Relaxed structures: Fm-3m SrO(100) on Fm-3m NaF(100)

4 cells of SrO(100) on 5 of NaF(100), with [01-1] along [01-3]; the film is strained by −1.3% and −1.3% in the plane and +0.9% along its normal. The learned potential PET-MAD placed the film on the substrate, for up to three pairs of terminations. DFT then relaxed up to 6 Å on each side of the interface, with the rest of the substrate held and the rest of the film rigid, and the same atoms of each slab alone.

The interface (40 F, 40 Na, 28 O and 28 Sr atoms), relaxed in r2SCAN+rVV10:
136
Lattice="3.2144 6.4288 0 -6.4288 3.2144 0 0 0 48" pbc="T T F"
Na -1.607 1.605 6.835
F -6.427 3.213 6.799
F -3.212 3.213 6.799
F 0.002 3.213 6.799
Na -4.821 4.819 6.835
Na -1.607 4.819 6.835
Na 1.608 4.819 6.835
F -3.212 6.427 6.799
F 0.002 6.427 6.799
Na -1.607 8.033 6.835
F -1.6 1.611 9.115
Na -6.423 3.217 9.109
Na -3.209 3.217 9.109
Na 0.006 3.217 9.109
F -4.814 4.825 9.115
F -1.6 4.825 9.115
F 1.615 4.825 9.115
Na -3.209 6.432 9.109
Na 0.006 6.432 9.109
F -1.6 8.04 9.115
F 0 0 11.403
Na -1.607 1.607 11.403
F -3.214 3.214 11.403
F 0 3.214 11.403
Na -4.822 4.822 11.403
Na -1.607 4.822 11.403
Na 1.607 4.822 11.403
F -3.214 6.429 11.403
F 0 6.429 11.403
Na -1.607 8.036 11.403
Na 0 0 13.676
F -1.607 1.607 13.676
Na -3.214 3.214 13.676
Na 0 3.214 13.676
F -4.822 4.822 13.676
F -1.607 4.822 13.676
F 1.607 4.822 13.676
Na -3.214 6.429 13.676
Na 0 6.429 13.676
F -1.607 8.036 13.676
F 0 0 15.949
Na -1.607 1.607 15.949
F -3.214 3.214 15.949
F 0 3.214 15.949
Na -4.822 4.822 15.949
Na -1.607 4.822 15.949
Na 1.607 4.822 15.949
F -3.214 6.429 15.949
F 0 6.429 15.949
Na -1.607 8.036 15.949
F -1.609 1.608 18.228
Na -6.415 3.214 18.237
Na -3.228 3.216 18.241
Na 0 3.228 18.239
F -4.824 4.834 18.243
F -1.619 4.818 18.243
F 1.619 4.825 18.244
Na -3.213 6.43 18.244
Na -0.001 6.415 18.239
F -1.602 8.026 18.244
Na -1.616 1.609 20.476
F -6.385 3.223 20.519
F -3.256 3.217 20.533
F -0.005 3.255 20.525
F 0 6.383 20.525
Na -1.652 4.822 20.555
Na 1.653 4.821 20.554
Na -4.816 4.872 20.552
F -3.208 6.431 20.567
Na -1.604 7.995 20.556
F -1.622 1.6 22.657
Na -3.3 3.169 22.8
Na -6.353 3.283 22.757
Na -0.067 3.274 22.771
Na 0.058 6.337 22.78
F -1.702 4.75 22.932
F -4.886 4.939 22.914
F 1.723 4.888 22.896
F -1.532 7.943 22.912
Na -3.195 6.444 23.162
Sr 0.921 2.399 25.68
O -4.721 3.267 25.742
Sr -2.252 4.099 25.679
O 0.088 4.885 25.745
Sr 2.436 5.654 25.686
O -3.129 6.482 25.665
Sr -0.739 7.353 25.682
O -1.507 1.664 25.777
O 0.907 2.462 28.23
O -2.314 4.084 28.232
O 2.5 5.67 28.226
Sr -3.122 6.483 28.245
O -0.722 7.292 28.229
Sr -1.515 1.664 28.252
Sr -4.728 3.27 28.253
Sr 0.091 4.877 28.254
O -1.514 1.663 30.838
Sr 0.897 2.466 30.838
O -4.728 3.27 30.838
Sr -2.317 4.073 30.838
O 0.093 4.877 30.838
Sr 2.504 5.681 30.838
O -3.121 6.484 30.838
Sr -0.71 7.288 30.838
Sr -1.514 1.663 33.437
O 0.897 2.466 33.437
Sr -4.728 3.27 33.437
O -2.317 4.073 33.437
Sr 0.093 4.877 33.437
O 2.504 5.681 33.437
Sr -3.121 6.484 33.437
O -0.71 7.288 33.437
O -1.514 1.663 36.035
Sr 0.897 2.466 36.035
O -4.728 3.27 36.035
Sr -2.317 4.073 36.035
O 0.093 4.877 36.035
Sr 2.504 5.681 36.035
O -3.121 6.484 36.035
Sr -0.71 7.288 36.035
Sr -1.513 1.665 38.632
O 0.897 2.466 38.628
Sr -4.728 3.272 38.632
O -2.318 4.074 38.628
Sr 0.094 4.879 38.632
O 2.504 5.681 38.628
Sr -3.121 6.486 38.632
O -0.711 7.288 38.628
O -1.513 1.657 41.127
O -4.727 3.264 41.127
O 0.094 4.872 41.127
O -3.12 6.479 41.127
Sr 0.897 2.466 41.205
Sr -2.317 4.073 41.205
Sr 2.504 5.681 41.205
Sr -0.71 7.288 41.205

The strained slab of Fm-3m SrO(100) alone (28 O and 28 Sr atoms), relaxed in r2SCAN+rVV10:
56
Lattice="3.2144 6.4288 0 -6.4288 3.2144 0 0 0 28.8" pbc="T T F"
O -1.509 1.662 6.713
Sr 0.902 2.467 6.651
O -4.723 3.269 6.713
Sr -2.313 4.074 6.651
O 0.098 4.876 6.713
Sr 2.509 5.681 6.651
O -3.116 6.483 6.713
Sr -0.706 7.289 6.651
Sr -1.509 1.664 9.216
O 0.902 2.467 9.189
Sr -4.724 3.271 9.216
O -2.313 4.074 9.189
Sr 0.098 4.878 9.216
O 2.509 5.681 9.189
Sr -3.116 6.485 9.216
O -0.706 7.289 9.189
O -1.509 1.664 11.802
Sr 0.902 2.467 11.802
O -4.723 3.271 11.802
Sr -2.312 4.075 11.802
O 0.098 4.878 11.802
Sr 2.509 5.682 11.802
O -3.116 6.485 11.802
Sr -0.705 7.289 11.802
Sr -1.509 1.664 14.4
O 0.902 2.467 14.4
Sr -4.723 3.271 14.4
O -2.312 4.075 14.4
Sr 0.098 4.878 14.4
O 2.509 5.682 14.4
Sr -3.116 6.485 14.4
O -0.705 7.289 14.4
O -1.509 1.664 16.998
Sr 0.902 2.467 16.998
O -4.723 3.271 16.998
Sr -2.312 4.075 16.998
O 0.098 4.878 16.998
Sr 2.509 5.682 16.998
O -3.116 6.485 16.998
Sr -0.705 7.289 16.998
Sr -1.509 1.666 19.596
O 0.902 2.468 19.591
Sr -4.723 3.273 19.596
O -2.313 4.075 19.591
Sr 0.099 4.88 19.596
O 2.509 5.682 19.591
Sr -3.116 6.487 19.596
O -0.706 7.289 19.591
O -1.508 1.658 22.091
O -4.722 3.266 22.091
O 0.099 4.873 22.091
O -3.115 6.48 22.091
Sr 0.902 2.467 22.169
Sr -2.312 4.075 22.169
Sr 2.509 5.682 22.169
Sr -0.705 7.289 22.169
